Relaxed structures from a DFT study of N on O's site in Al2O3 (R-3c)

They can include metastable forms and reference structures, such as a clean host or a free molecule. Learned potentials proposed many of the starting structures, and made any amorphous part.

A periodic cell (Al76NO113, net moment 1 μB), relaxed in DD-r2SCAN (32.2% exact exchange):
190
Lattice="4.7188 10.8976 -4.2966 7.0782 -9.5354 -4.2966 -11.797 -1.3622 -4.2966" pbc="T T T"
O -0.722 -1.471 -11.817
O 1.635 0.111 -11.817
O -0.916 1.363 -11.823
Al -0.002 0.002 -10.984
Al 0.004 -2.723 -10.502
Al -2.363 1.359 -10.511
Al 2.357 1.363 -10.504
O -1.629 -5.335 -9.651
O -3.803 -4.081 -9.658
O 0.916 -4.087 -9.665
O -1.632 -2.833 -9.662
O 3.076 -2.831 -9.667
O -3.995 -1.252 -9.666
O 0.723 -1.252 -9.668
O 5.437 -1.242 -9.668
O -1.448 -0.002 -9.672
O 3.27 0.003 -9.667
O -3.997 1.251 -9.67
O 0.717 1.25 -9.675
O 5.441 1.257 -9.669
O -1.645 2.831 -9.683
O 3.08 2.835 -9.667
O -3.811 4.084 -9.671
O 0.911 4.086 -9.671
O -1.644 5.34 -9.676
Al -0.011 2.725 -8.851
Al -4.717 -5.446 -8.83
Al 0.006 -5.447 -8.823
Al -2.359 -1.362 -8.83
Al 2.358 -1.361 -8.829
Al 7.073 -1.34 -8.829
Al -4.722 2.72 -8.831
Al 4.716 2.726 -8.83
Al -2.365 6.81 -8.835
Al -4.718 -8.172 -8.36
Al 2.365 -4.088 -8.355
Al -4.72 -0.002 -8.356
Al 0.001 -0.006 -8.361
Al 4.715 0.002 -8.356
Al 9.439 0.003 -8.355
Al -2.373 4.085 -8.368
Al -4.722 8.175 -8.356
Al -2.357 -4.087 -8.347
Al 2.351 4.08 -8.348
O -0.744 3.968 -7.553
O -0.914 -9.533 -7.518
O -3.083 -8.282 -7.519
O -5.443 -6.701 -7.523
O -0.722 -6.699 -7.51
O -3.273 -5.449 -7.515
O 1.449 -5.448 -7.517
O -5.442 -4.197 -7.518
O -0.721 -4.197 -7.51
O 4.005 -4.197 -7.52
O -3.082 -2.616 -7.514
O 1.638 -2.618 -7.517
O 6.357 -2.6 -7.514
O -5.632 -1.365 -7.518
O -0.914 -1.365 -7.518
O 3.806 -1.364 -7.52
O 8.526 -1.354 -7.512
O -3.085 -0.113 -7.519
O 1.637 -0.116 -7.522
O 6.354 -0.104 -7.52
O -5.443 1.47 -7.518
O -0.732 1.461 -7.531
O 3.997 1.47 -7.519
O 8.713 1.475 -7.522
O -3.279 2.721 -7.524
O 1.444 2.702 -7.539
O 6.163 2.725 -7.519
O -5.441 3.977 -7.517
O 3.99 3.972 -7.514
O 8.712 3.977 -7.528
O 1.612 5.534 -7.483
O -7.797 5.563 -7.513
O -3.09 5.562 -7.526
O -5.633 6.812 -7.519
O -0.927 6.817 -7.524
O -3.088 8.068 -7.519
Al -7.081 -6.813 -6.69
Al -2.361 -6.811 -6.678
Al 2.364 -6.808 -6.685
Al -4.72 -2.725 -6.681
Al 0.001 -2.726 -6.679
Al 4.721 -2.722 -6.682
Al 9.445 -2.714 -6.67
Al -7.074 1.357 -6.675
Al -2.369 1.359 -6.686
Al 2.365 1.354 -6.68
Al 7.078 1.364 -6.683
Al -4.72 5.449 -6.682
Al -0.063 5.443 -6.683
Al 4.714 5.444 -6.678
Al -2.361 9.541 -6.682
Al -0.003 2.675 -6.251
Al 2.359 -9.53 -6.209
Al -0.004 -5.45 -6.2
Al -4.723 -5.449 -6.208
Al 4.719 -5.445 -6.214
Al -7.08 -1.364 -6.206
Al -2.359 -1.366 -6.206
Al 2.359 -1.368 -6.207
Al 7.081 -1.36 -6.203
Al -9.434 2.733 -6.186
Al -4.719 2.726 -6.206
Al 4.722 2.719 -6.205
Al -2.375 6.827 -6.21
Al 2.346 6.802 -6.194
Al 7.074 6.809 -6.209
O 3.083 -8.06 -5.375
O 0.913 -6.811 -5.368
O 5.636 -6.806 -5.383
O -1.644 -5.56 -5.358
O 3.083 -5.558 -5.374
O 7.802 -5.558 -5.367
O -8.718 -3.977 -5.373
O -3.999 -3.981 -5.364
O 0.72 -3.981 -5.365
O 5.447 -3.978 -5.377
O -6.166 -2.725 -5.371
O -1.448 -2.728 -5.366
O 3.275 -2.728 -5.371
O -8.716 -1.473 -5.37
O -3.997 -1.475 -5.369
O 0.723 -1.482 -5.37
O 5.443 -1.474 -5.369
O -6.354 0.109 -5.368
O -1.637 0.107 -5.372
O 3.087 0.098 -5.37
O 0.919 1.332 -5.381
O -8.52 1.365 -5.362
O -3.806 1.362 -5.372
O 5.636 1.358 -5.37
O -6.352 2.614 -5.365
O -1.636 2.609 -5.384
O 3.102 2.593 -5.36
O -3.992 4.198 -5.372
N 0.745 4.158 -5.371
O 5.441 4.195 -5.369
O 3.275 5.446 -5.356
O -1.468 5.472 -5.377
O 0.713 6.732 -5.364
O 5.44 6.701 -5.369
O 3.079 8.282 -5.369
O 0.914 9.545 -5.371
Al 4.72 -8.169 -4.541
Al -2.364 -4.086 -4.526
Al 2.359 -4.088 -4.534
Al -9.437 0 -4.534
Al -4.717 0 -4.534
Al 0 -0.01 -4.536
Al 4.721 -0.003 -4.532
Al -2.344 4.092 -4.546
Al 2.401 4.064 -4.489
Al 4.716 8.175 -4.534
Al 2.356 -6.811 -4.061
Al -4.723 -2.724 -4.058
Al -0.004 -2.732 -4.055
Al 4.718 -2.726 -4.059
Al -7.077 1.364 -4.054
Al -2.355 1.363 -4.063
Al 2.361 1.351 -4.06
Al 0.036 5.5 -4.058
Al 4.723 5.455 -4.055
O -0.88 4.094 -3.259
O 1.632 -5.34 -3.222
O -0.925 -4.095 -3.217
O 3.803 -4.088 -3.226
O -3.087 -2.841 -3.221
O 1.633 -2.838 -3.221
O -0.725 -1.256 -3.222
O 3.996 -1.256 -3.221
O -5.442 -1.25 -3.222
O -3.271 0.001 -3.225
O 1.446 -0.006 -3.221
O 3.998 1.247 -3.217
O -5.439 1.255 -3.222
O -0.718 1.253 -3.227
O -3.071 2.84 -3.226
O 1.655 2.823 -3.202
O 3.818 4.088 -3.209
O 1.654 5.352 -3.188
Al -2.361 -1.365 -2.386
Al 2.359 -1.366 -2.385
Al 0.009 2.727 -2.393
Al 0.001 0.001 -1.912
O 0.912 -1.362 -1.074
O -1.636 -0.109 -1.077
O 0.723 1.473 -1.074

A periodic cell (Al76NO113, charge -1), relaxed in DD-r2SCAN (32.2% exact exchange):
190
Lattice="4.7188 10.8976 -4.2966 7.0782 -9.5354 -4.2966 -11.797 -1.3622 -4.2966" pbc="T T T"
O -0.73 -1.474 -11.828
O 1.636 0.111 -11.821
O -0.919 1.359 -11.82
Al -0.002 -0.007 -10.962
Al -0.004 -2.729 -10.51
Al -2.355 1.361 -10.501
Al 2.356 1.353 -10.493
O -1.638 -5.343 -9.666
O -3.806 -4.09 -9.667
O 0.908 -4.098 -9.68
O -1.642 -2.841 -9.671
O 3.072 -2.829 -9.667
O -3.992 -1.252 -9.667
O 0.705 -1.27 -9.71
O 5.455 -1.253 -9.676
O -1.452 0.002 -9.666
O 3.301 -0.003 -9.698
O -3.993 1.255 -9.666
O 0.707 1.27 -9.7
O 5.452 1.256 -9.669
O -1.641 2.841 -9.669
O 3.081 2.833 -9.665
O -3.808 4.089 -9.668
O 0.911 4.089 -9.669
O -1.64 5.342 -9.668
Al -4.72 -5.45 -8.83
Al 0 -5.449 -8.829
Al -2.351 -1.359 -8.831
Al 7.076 -1.362 -8.828
Al 2.325 -1.325 -8.8
Al -4.72 2.726 -8.832
Al 0 2.718 -8.83
Al 4.722 2.719 -8.826
Al -2.362 6.813 -8.826
Al -4.719 -8.177 -8.353
Al -2.36 -4.086 -8.354
Al 2.362 -4.086 -8.357
Al -4.716 0 -8.356
Al 4.708 -0.009 -8.352
Al 9.436 0.001 -8.357
Al -2.36 4.088 -8.354
Al 2.357 4.087 -8.353
Al -4.722 8.174 -8.354
Al 0.034 -0.004 -8.311
O -0.911 -9.532 -7.524
O -3.08 -8.28 -7.525
O -5.443 -6.703 -7.519
O -0.725 -6.704 -7.517
O -3.274 -5.45 -7.519
O 1.445 -5.461 -7.524
O -5.445 -4.2 -7.516
O -0.726 -4.202 -7.517
O 4.002 -4.209 -7.518
O 1.633 -2.676 -7.511
O -3.095 -2.621 -7.521
O 6.365 -2.62 -7.513
O -5.63 -1.36 -7.515
O -0.941 -1.381 -7.52
O 3.859 -1.391 -7.526
O 8.525 -1.363 -7.519
O -3.088 -0.109 -7.516
N 1.649 -0.132 -7.518
O 6.36 -0.11 -7.519
O -5.441 1.474 -7.518
O -0.743 1.493 -7.523
O 4.025 1.486 -7.517
O 8.712 1.473 -7.521
O -3.278 2.728 -7.519
O 6.175 2.732 -7.516
O 1.436 2.751 -7.514
O -5.442 3.977 -7.521
O -0.73 3.987 -7.518
O 3.997 3.982 -7.521
O 8.715 3.979 -7.52
O -7.806 5.556 -7.523
O -3.085 5.559 -7.518
O 1.634 5.564 -7.519
O -5.635 6.804 -7.533
O -0.915 6.811 -7.519
O -3.081 8.061 -7.525
Al -7.08 -6.81 -6.682
Al -2.362 -6.815 -6.68
Al 2.359 -6.812 -6.683
Al -4.722 -2.726 -6.682
Al 0.013 -2.721 -6.685
Al 4.717 -2.727 -6.681
Al 9.436 -2.726 -6.681
Al 2.345 1.33 -6.726
Al -7.078 1.363 -6.681
Al -2.36 1.364 -6.685
Al 7.077 1.364 -6.683
Al 4.719 5.448 -6.684
Al -4.722 5.455 -6.679
Al -0.005 5.45 -6.681
Al -2.36 9.537 -6.68
Al 2.36 -9.535 -6.207
Al -0.001 -5.45 -6.207
Al 4.719 -5.45 -6.209
Al -4.721 -5.45 -6.207
Al -7.08 -1.36 -6.205
Al -2.357 -1.368 -6.211
Al 7.078 -1.362 -6.206
Al 2.343 -1.315 -6.238
Al -9.438 2.722 -6.208
Al -4.719 2.726 -6.208
Al 0.004 2.721 -6.207
Al 4.711 2.719 -6.207
Al -2.37 6.817 -6.197
Al 2.358 6.81 -6.208
Al 7.076 6.813 -6.211
O 3.085 -8.062 -5.372
O 0.914 -6.814 -5.371
O 5.632 -6.811 -5.37
O -1.639 -5.561 -5.37
O 3.082 -5.558 -5.372
O 7.8 -5.559 -5.37
O -8.715 -3.977 -5.371
O -3.999 -3.978 -5.369
O 0.716 -3.99 -5.361
O 5.442 -3.98 -5.369
O -6.164 -2.723 -5.368
O -1.455 -2.732 -5.369
O 3.273 -2.714 -5.37
O -8.715 -1.472 -5.368
O -3.995 -1.473 -5.37
O 5.454 -1.474 -5.357
O -6.352 0.11 -5.368
O -1.636 0.109 -5.372
O -8.523 1.363 -5.369
O -3.806 1.363 -5.371
O 5.64 1.365 -5.366
O -6.355 2.613 -5.371
O -1.639 2.617 -5.368
O 3.083 2.62 -5.372
O -3.995 4.195 -5.371
O 0.719 4.202 -5.368
O 5.44 4.196 -5.371
O 3.271 5.448 -5.371
O -1.449 5.452 -5.367
O 0.724 6.702 -5.37
O 5.438 6.7 -5.373
O 3.08 8.281 -5.373
O 0.915 9.535 -5.371
O 0.711 -1.5 -5.339
O 3.106 0.116 -5.327
O 0.905 1.384 -5.337
Al 4.72 -8.174 -4.532
Al -2.361 -4.088 -4.534
Al 2.359 -4.075 -4.544
Al -9.438 0 -4.529
Al -4.717 -0.001 -4.534
Al 0.009 -0.002 -4.544
Al 4.724 0 -4.527
Al -2.359 4.087 -4.533
Al 2.359 4.081 -4.537
Al 4.716 8.175 -4.536
Al 2.36 -6.807 -4.059
Al -4.721 -2.725 -4.058
Al -0.002 -2.723 -4.06
Al 4.714 -2.721 -4.062
Al -7.078 1.362 -4.058
Al -2.355 1.361 -4.061
Al 2.366 1.359 -4.075
Al 0.002 5.448 -4.058
Al 4.718 5.448 -4.06
O 1.637 -5.338 -3.221
O -0.916 -4.087 -3.22
O 3.805 -4.087 -3.224
O -3.086 -2.834 -3.221
O 1.637 -2.838 -3.216
O -5.441 -1.251 -3.224
O -0.728 -1.253 -3.217
O 4.002 -1.255 -3.208
O -3.273 0 -3.223
O 1.445 0 -3.216
O -5.44 1.252 -3.223
O -0.727 1.25 -3.216
O 4.001 1.257 -3.21
O -3.082 2.83 -3.221
O 1.643 2.836 -3.217
O -0.91 4.083 -3.222
O 3.808 4.089 -3.221
O 1.638 5.338 -3.222
Al -2.36 -1.363 -2.385
Al 2.359 -1.361 -2.387
Al 0.004 2.721 -2.387
Al -0.001 -0.001 -1.915
O 0.912 -1.362 -1.076
O -1.639 -0.11 -1.075
O 0.722 1.472 -1.074

A periodic cell (Al76NO113, charge +1), relaxed in r2SCAN:
190
Lattice="4.7594 10.9914 -4.332 7.1392 -9.6175 -4.332 -11.8986 -1.3739 -4.332" pbc="T T T"
O -0.725 -1.474 -11.916
O 1.657 0.115 -11.9
O -0.911 1.376 -11.922
Al 0.003 0.006 -11.07
Al -0.001 -2.742 -10.582
Al -2.38 1.377 -10.602
Al 2.381 1.375 -10.58
O -1.655 -2.853 -9.751
O -4.042 -1.26 -9.763
O 5.497 -1.255 -9.752
O -4.04 1.257 -9.768
O 5.502 1.265 -9.759
O -3.838 4.114 -9.756
O -1.646 -5.374 -9.74
O -3.843 -4.116 -9.746
O 0.915 -4.111 -9.74
O 3.109 -2.85 -9.746
O 0.73 -1.252 -9.735
O -1.46 0.009 -9.747
O 3.301 0.006 -9.732
O 0.729 1.266 -9.728
O 3.106 2.849 -9.715
O -1.651 2.851 -9.742
O 0.924 4.108 -9.72
O -1.65 5.377 -9.748
Al -4.763 -5.486 -8.898
Al 0.003 -5.491 -8.901
Al -2.391 -1.372 -8.922
Al 2.382 -1.376 -8.912
Al 7.153 -1.36 -8.911
Al -4.762 2.741 -8.913
Al -0.013 2.741 -8.897
Al 4.782 2.751 -8.915
Al -2.375 6.865 -8.907
Al -4.74 -8.244 -8.413
Al -2.385 -4.124 -8.421
Al 2.366 -4.113 -8.424
Al -4.779 -0.006 -8.436
Al -0.014 0 -8.418
Al 4.785 -0.014 -8.448
Al 9.529 -0.006 -8.424
Al -2.391 4.124 -8.429
Al 2.374 4.113 -8.401
Al -4.754 8.244 -8.408
O -0.914 -9.612 -7.571
O -3.099 -8.353 -7.565
O -5.484 -6.764 -7.581
O -0.726 -6.761 -7.569
O -3.302 -5.498 -7.568
O 1.456 -5.489 -7.579
O -5.493 -4.237 -7.583
O -0.735 -4.238 -7.578
O 4.017 -4.216 -7.584
O -3.122 -2.642 -7.587
O 1.642 -2.619 -7.582
O 6.402 -2.616 -7.581
O -5.693 -1.375 -7.585
O -0.932 -1.382 -7.588
O 8.598 -1.368 -7.587
O 3.823 -1.349 -7.573
O -3.128 -0.121 -7.61
O 6.419 -0.104 -7.595
O -5.497 1.483 -7.592
O 4.088 1.479 -7.598
O 8.808 1.486 -7.605
O -3.32 2.743 -7.609
O 6.227 2.752 -7.585
O -5.491 4.015 -7.584
O -0.732 4.017 -7.583
O 4.022 3.988 -7.559
O 8.807 4.011 -7.594
O -7.868 5.614 -7.579
O -3.11 5.608 -7.583
O 1.645 5.598 -7.571
O -5.68 6.872 -7.571
O -0.922 6.875 -7.585
O -3.103 8.136 -7.575
O 1.619 -0.07 -7.527
O -0.728 1.48 -7.538
O 1.437 2.706 -7.499
Al -0.016 -2.76 -6.75
Al -2.418 1.36 -6.781
Al 2.501 1.373 -6.831
Al 7.15 1.376 -6.757
Al -7.135 -6.87 -6.745
Al -2.375 -6.869 -6.726
Al 2.387 -6.862 -6.746
Al -4.775 -2.755 -6.745
Al 4.75 -2.736 -6.741
Al 9.517 -2.738 -6.74
Al -7.134 1.377 -6.733
Al -4.761 5.498 -6.74
Al -0.005 5.515 -6.738
Al 4.76 5.481 -6.729
Al -2.366 9.625 -6.749
Al 2.394 -9.603 -6.268
Al -0.001 -5.505 -6.255
Al 4.763 -5.485 -6.269
Al -2.409 -1.404 -6.283
Al 2.361 -1.378 -6.257
Al 7.129 -1.371 -6.26
Al -4.77 2.761 -6.267
Al -2.383 6.879 -6.262
Al 7.138 6.853 -6.256
Al -4.757 -5.505 -6.249
Al -7.135 -1.374 -6.246
Al -9.491 2.764 -6.239
Al -0.098 2.807 -6.237
Al 4.767 2.754 -6.247
Al 2.383 6.871 -6.25
O 5.703 -6.876 -5.456
O -1.702 0.072 -5.454
O -1.753 2.689 -5.483
O 3.123 -8.126 -5.424
O 0.929 -6.87 -5.415
O -1.65 -5.619 -5.403
O 3.118 -5.607 -5.42
O 7.882 -5.589 -5.399
O -8.782 -4.024 -5.415
O -4.035 -4.018 -5.413
O 0.731 -4.024 -5.412
O 5.484 -4.001 -5.415
O -6.221 -2.753 -5.417
O -1.462 -2.763 -5.417
O 3.291 -2.739 -5.416
O -8.776 -1.492 -5.397
O -4.043 -1.496 -5.424
O 0.717 -1.515 -5.424
O 5.466 -1.468 -5.423
O -6.409 0.112 -5.414
O 3 0.155 -5.408
O -8.582 1.38 -5.4
O -3.862 1.37 -5.442
O 5.654 1.371 -5.416
O -6.409 2.643 -5.413
O 3.022 2.591 -5.417
O -4.049 4.248 -5.419
O 0.709 4.238 -5.399
O 5.479 4.225 -5.411
O -1.462 5.515 -5.42
O 3.296 5.488 -5.409
O 5.487 6.75 -5.412
O 0.73 6.768 -5.415
O 3.115 8.364 -5.411
O 0.946 9.636 -5.424
O 0.457 1.498 -4.848
Al 4.781 -8.24 -4.596
Al -2.391 -4.133 -4.573
Al 2.391 -4.131 -4.574
Al -0.132 -0.207 -4.553
Al -9.497 0.002 -4.56
Al -4.76 -0.006 -4.584
Al 4.733 0.005 -4.564
Al 2.369 4.127 -4.558
Al -2.402 4.159 -4.578
Al 4.765 8.237 -4.565
Al -2.414 1.416 -4.178
Al 2.394 -6.872 -4.094
Al 0.008 -2.828 -4.084
Al -4.755 -2.749 -4.095
Al 4.759 -2.749 -4.094
Al -7.13 1.38 -4.086
Al -0.003 5.523 -4.086
Al 4.758 5.5 -4.082
Al 2.354 1.362 -3.993
N -0.558 1.406 -3.518
O 3.84 -4.126 -3.254
O -5.472 -1.258 -3.253
O 4.031 -1.264 -3.258
O -3.271 0.021 -3.272
O -5.476 1.267 -3.254
O -3.107 2.873 -3.264
O 1.651 -5.398 -3.248
O -0.928 -4.15 -3.241
O -3.104 -2.862 -3.249
O 1.652 -2.883 -3.245
O -0.725 -1.322 -3.242
O 1.492 -0.066 -3.21
O 4.023 1.26 -3.239
O 1.702 2.899 -3.195
O 3.85 4.126 -3.25
O -0.926 4.171 -3.246
O 1.651 5.399 -3.246
Al -2.376 -1.367 -2.412
Al 2.409 -1.417 -2.39
Al 0.039 2.836 -2.387
Al 0.101 -0.01 -1.912
O -1.599 -0.065 -1.163
O 0.941 -1.394 -1.063
O 0.756 1.496 -1.077

A periodic cell (Al76NO113, net moment 1 μB), relaxed in r2SCAN:
190
Lattice="4.7594 10.9914 -4.332 7.1392 -9.6175 -4.332 -11.8986 -1.3739 -4.332" pbc="T T T"
O -0.729 -1.483 -11.914
O 1.649 0.113 -11.914
O -0.924 1.375 -11.921
Al -0.002 0.002 -11.076
Al 0.004 -2.747 -10.587
Al -2.384 1.37 -10.596
Al 2.377 1.375 -10.588
O -1.46 -0.002 -9.751
O 0.723 1.262 -9.754
O -1.659 2.855 -9.763
O -3.844 4.119 -9.751
O -1.659 5.386 -9.757
O -1.643 -5.381 -9.73
O -3.835 -4.116 -9.737
O 0.924 -4.122 -9.744
O -1.646 -2.857 -9.742
O 3.102 -2.855 -9.747
O -4.029 -1.262 -9.745
O 0.729 -1.262 -9.747
O 5.483 -1.253 -9.747
O 3.298 0.003 -9.746
O -4.032 1.262 -9.749
O 5.488 1.268 -9.748
O 3.107 2.86 -9.747
O 0.919 4.121 -9.75
Al -4.758 -5.494 -8.905
Al 0.006 -5.494 -8.898
Al -2.379 -1.374 -8.905
Al 2.378 -1.372 -8.904
Al 7.134 -1.351 -8.903
Al -4.763 2.744 -8.906
Al -0.012 2.749 -8.924
Al 4.756 2.749 -8.904
Al -2.385 6.869 -8.909
Al -4.758 -8.242 -8.426
Al -2.377 -4.123 -8.414
Al 2.385 -4.123 -8.422
Al -4.761 -0.002 -8.422
Al 0.001 -0.006 -8.428
Al 4.756 0.002 -8.423
Al 9.52 0.003 -8.422
Al -2.394 4.12 -8.434
Al 2.371 4.115 -8.415
Al -4.763 8.245 -8.423
O -0.922 -9.615 -7.58
O -3.109 -8.354 -7.581
O -5.49 -6.759 -7.585
O -0.728 -6.757 -7.572
O -3.301 -5.496 -7.576
O 1.461 -5.495 -7.579
O -5.489 -4.234 -7.58
O -0.728 -4.233 -7.572
O 4.039 -4.234 -7.581
O -3.108 -2.638 -7.576
O 1.653 -2.641 -7.578
O 6.413 -2.624 -7.576
O -5.68 -1.376 -7.58
O -0.921 -1.376 -7.58
O 3.839 -1.376 -7.582
O 8.6 -1.365 -7.573
O -3.111 -0.114 -7.581
O 1.652 -0.117 -7.584
O 6.409 -0.105 -7.582
O -5.49 1.482 -7.58
O -0.737 1.475 -7.592
O 4.032 1.483 -7.581
O 8.789 1.488 -7.584
O -3.308 2.745 -7.586
O 1.457 2.727 -7.599
O 6.216 2.748 -7.58
O -5.489 4.01 -7.579
O -0.751 4.002 -7.616
O 4.024 4.007 -7.576
O 8.788 4.011 -7.59
O -7.864 5.611 -7.575
O -3.117 5.609 -7.589
O -5.681 6.871 -7.58
O -0.935 6.874 -7.585
O -3.114 8.138 -7.581
O 1.626 5.581 -7.542
Al -7.141 -6.872 -6.747
Al -2.382 -6.87 -6.735
Al 2.384 -6.867 -6.742
Al -4.76 -2.749 -6.738
Al 0.002 -2.749 -6.736
Al 4.763 -2.746 -6.74
Al 9.526 -2.737 -6.727
Al -7.136 1.369 -6.733
Al -2.388 1.371 -6.743
Al 2.385 1.365 -6.737
Al 7.139 1.375 -6.739
Al -4.761 5.496 -6.74
Al -0.062 5.486 -6.736
Al 4.754 5.491 -6.735
Al -2.381 9.624 -6.739
Al 2.379 -9.613 -6.258
Al -4.763 -5.497 -6.256
Al 4.757 -5.493 -6.262
Al -7.14 -1.375 -6.255
Al -2.38 -1.377 -6.255
Al 2.38 -1.38 -6.256
Al 7.142 -1.372 -6.252
Al -4.76 2.75 -6.255
Al -0.001 2.704 -6.295
Al 4.763 2.743 -6.254
Al -2.396 6.886 -6.259
Al 7.135 6.868 -6.257
Al -0.004 -5.497 -6.249
Al -9.515 2.757 -6.236
Al 2.366 6.861 -6.243
O 3.11 -8.129 -5.419
O 0.921 -6.869 -5.412
O 5.684 -6.864 -5.428
O -1.658 -5.607 -5.402
O 3.108 -5.606 -5.418
O 7.869 -5.606 -5.411
O -8.793 -4.011 -5.417
O -4.033 -4.016 -5.407
O 0.727 -4.015 -5.409
O 5.494 -4.013 -5.422
O -1.46 -2.75 -5.411
O 3.303 -2.752 -5.415
O -6.219 -2.748 -5.415
O -8.791 -1.485 -5.414
O -4.031 -1.488 -5.414
O 0.729 -1.494 -5.414
O 5.49 -1.487 -5.413
O -6.409 0.11 -5.413
O -1.651 0.108 -5.416
O 3.114 0.099 -5.414
O 0.928 1.344 -5.424
O -8.593 1.377 -5.407
O -3.838 1.374 -5.416
O 5.685 1.37 -5.414
O -6.407 2.637 -5.409
O -1.651 2.632 -5.428
O 3.128 2.615 -5.404
O -4.027 4.234 -5.416
N 0.749 4.198 -5.415
O 5.487 4.231 -5.413
O -1.483 5.52 -5.422
O 3.303 5.494 -5.401
O 0.72 6.792 -5.408
O 5.486 6.759 -5.413
O 3.106 8.354 -5.414
O 0.922 9.627 -5.415
Al 4.76 -8.24 -4.581
Al -2.383 -4.119 -4.567
Al 2.379 -4.123 -4.573
Al -9.519 0 -4.573
Al -4.758 -0.001 -4.574
Al 0.001 -0.009 -4.575
Al 4.762 -0.003 -4.572
Al -2.365 4.128 -4.586
Al 4.757 8.245 -4.573
Al 2.416 4.099 -4.533
Al 2.376 -6.87 -4.092
Al -0.004 -2.755 -4.087
Al -4.764 -2.748 -4.089
Al 4.759 -2.749 -4.09
Al -7.139 1.376 -4.086
Al -2.375 1.374 -4.094
Al 2.382 1.363 -4.091
Al 0.039 5.545 -4.093
Al 4.763 5.501 -4.086
O 3.835 -4.124 -3.253
O -3.3 0 -3.251
O -0.724 1.263 -3.254
O -3.097 2.864 -3.252
O -0.886 4.129 -3.288
O 1.646 -5.386 -3.248
O -0.934 -4.13 -3.245
O -3.113 -2.866 -3.248
O 1.648 -2.862 -3.247
O -5.489 -1.261 -3.249
O -0.731 -1.266 -3.249
O 4.03 -1.267 -3.247
O 1.458 -0.006 -3.248
O -5.486 1.265 -3.249
O 4.033 1.257 -3.244
O 1.668 2.847 -3.229
O 3.849 4.122 -3.237
O 1.668 5.398 -3.213
Al -2.381 -1.377 -2.408
Al 2.379 -1.377 -2.407
Al 0.009 2.75 -2.415
Al 0.001 0.001 -1.925
O 0.92 -1.374 -1.083
O -1.65 -0.109 -1.086
O 0.729 1.485 -1.083
